Relaxed crystal structures

CaMgTeSe (P21/m), relaxed in r2SCAN+rVV10:
{"group": "P2_1/m", "cell": {"a": 7.244, "b": 4.177, "c": 7.245, "beta": 109.37}, "sites": [["Mg", "2e", 0.2319, 0.25, 0.9976], ["Ca", "2e", 0.7657, 0.25, 0.5083], ["Se", "2e", 0.9932, 0.25, 0.2294], ["Te", "2e", 0.5048, 0.25, 0.7686]]}

CaMgTeSe (R3m), relaxed in r2SCAN+rVV10:
{"group": "R3m", "cell": {"a": 8.36, "c": 20.51}, "sites": [["Mg", "3a", 0, 0, 0.9946], ["Mg", "9b", 0.5086, 0.4914, 0.9965], ["Ca", "3a", 0, 0, 0.5052], ["Ca", "9b", 0.4937, 0.5063, 0.5002], ["Te", "3a", 0, 0, 0.2543], ["Se", "9b", 0.5, 0.5, 0.2544], ["Se", "3a", 0, 0, 0.7408], ["Te", "9b", 0.5003, 0.4997, 0.7416]]}

SrMg2Se3 (P-3m1), relaxed in r2SCAN+rVV10:
{"group": "P-3m1", "cell": {"a": 4.04, "c": 9.945}, "sites": [["Sr", "1a", 0, 0, 0], ["Mg", "2d", "1/3", "2/3", 0.3449], ["Se", "2d", "1/3", "2/3", 0.8042], ["Se", "1b", 0, 0, 0.5]]}

Sr2Mg3Se5 (R-3m), relaxed in r2SCAN+rVV10:
{"group": "R-3m", "cell": {"a": 4.078, "c": 50.154}, "sites": [["Mg", "3a", 0, 0, 0], ["Mg", "6c", 0, 0, 0.1973], ["Sr", "6c", 0, 0, 0.4014], ["Se", "6c", 0, 0, 0.1067], ["Se", "6c", 0, 0, 0.3038], ["Se", "3b", 0, 0, 0.5]]}

Sr3Mg5Se8 (R-3m), relaxed in r2SCAN+rVV10:
{"group": "R-3m", "cell": {"a": 4.064, "c": 79.984}, "sites": [["Mg", "3a", 0, 0, 0], ["Mg", "6c", 0, 0, 0.124], ["Mg", "6c", 0, 0, 0.2478], ["Sr", "6c", 0, 0, 0.3761], ["Sr", "3b", 0, 0, 0.5], ["Se", "6c", 0, 0, 0.067], ["Se", "6c", 0, 0, 0.1909], ["Se", "6c", 0, 0, 0.3148], ["Se", "6c", 0, 0, 0.4381]]}

Sr2Mg3Se5 (P2/m), relaxed in r2SCAN+rVV10:
{"group": "P2/m", "cell": {"a": 7.532, "b": 4.269, "c": 17.623, "beta": 99.5}, "sites": [["Mg", "2m", 0.2138, 0, 0.0552], ["Mg", "2n", 0.7524, 0.5, 0.1409], ["Mg", "2n", 0.3997, 0.5, 0.2365], ["Sr", "2m", 0.632, 0, 0.3967], ["Sr", "2n", 0.12, 0.5, 0.3917], ["Se", "2m", 0.8914, 0, 0.0927], ["Se", "2n", 0.399, 0.5, 0.0936], ["Se", "2n", 0.7436, 0.5, 0.2882], ["Se", "2m", 0.2632, 0, 0.2899], ["Se", "1c", 0, 0, 0.5], ["Se", "1h", 0.5, 0.5, 0.5]]}

Sr2Mg3Se5 (C2/m), relaxed in r2SCAN+rVV10:
{"group": "C2/m", "cell": {"a": 13.583, "b": 4.054, "c": 10.053, "beta": 118.73}, "sites": [["Mg", "2a", 0, 0, 0], ["Mg", "4i", 0.6004, 0, 0.4019], ["Sr", "4i", 0.7954, 0, 0.2014], ["Se", "4i", 0.4186, 0, 0.1049], ["Se", "4i", 0.1897, 0, 0.3149], ["Se", "2c", 0, 0, 0.5]]}
